Relaxed structures from a DFT study of a free-standing 1.12 nm thick (10-10) film of MoP (P-6m2); 8 atomic layers, unlike faces with the top one P-terminated

They can include metastable forms, forms that only their symmetry keeps from distorting, and reference structures, such as a clean host or a free molecule. Many lattices were held, and may come from another functional.

A film (4 Mo and 4 P atoms), relaxed in PBEsol:
8
Lattice="3.1801 0 0 0 3.2359 0 0 0 24.3" pbc="T T F"
Mo 0 1.618 7.75
P 1.59 0 8.378
Mo 0 0 10.26
P 1.59 1.618 11.206
Mo 0 1.618 13.073
P 1.59 0 13.969
Mo 0 0 15.772
P 1.59 1.618 16.79

A film (4 Mo and 4 P atoms), relaxed in r2SCAN:
8
Lattice="3.1801 0 0 0 3.2359 0 0 0 24.3" pbc="T T F"
Mo 0 1.618 7.687
P 1.59 0 8.328
Mo 0 0 10.225
P 1.59 1.618 11.197
Mo 0 1.618 13.087
P 1.59 0 14.001
Mo 0 0 15.818
P 1.59 1.618 16.856
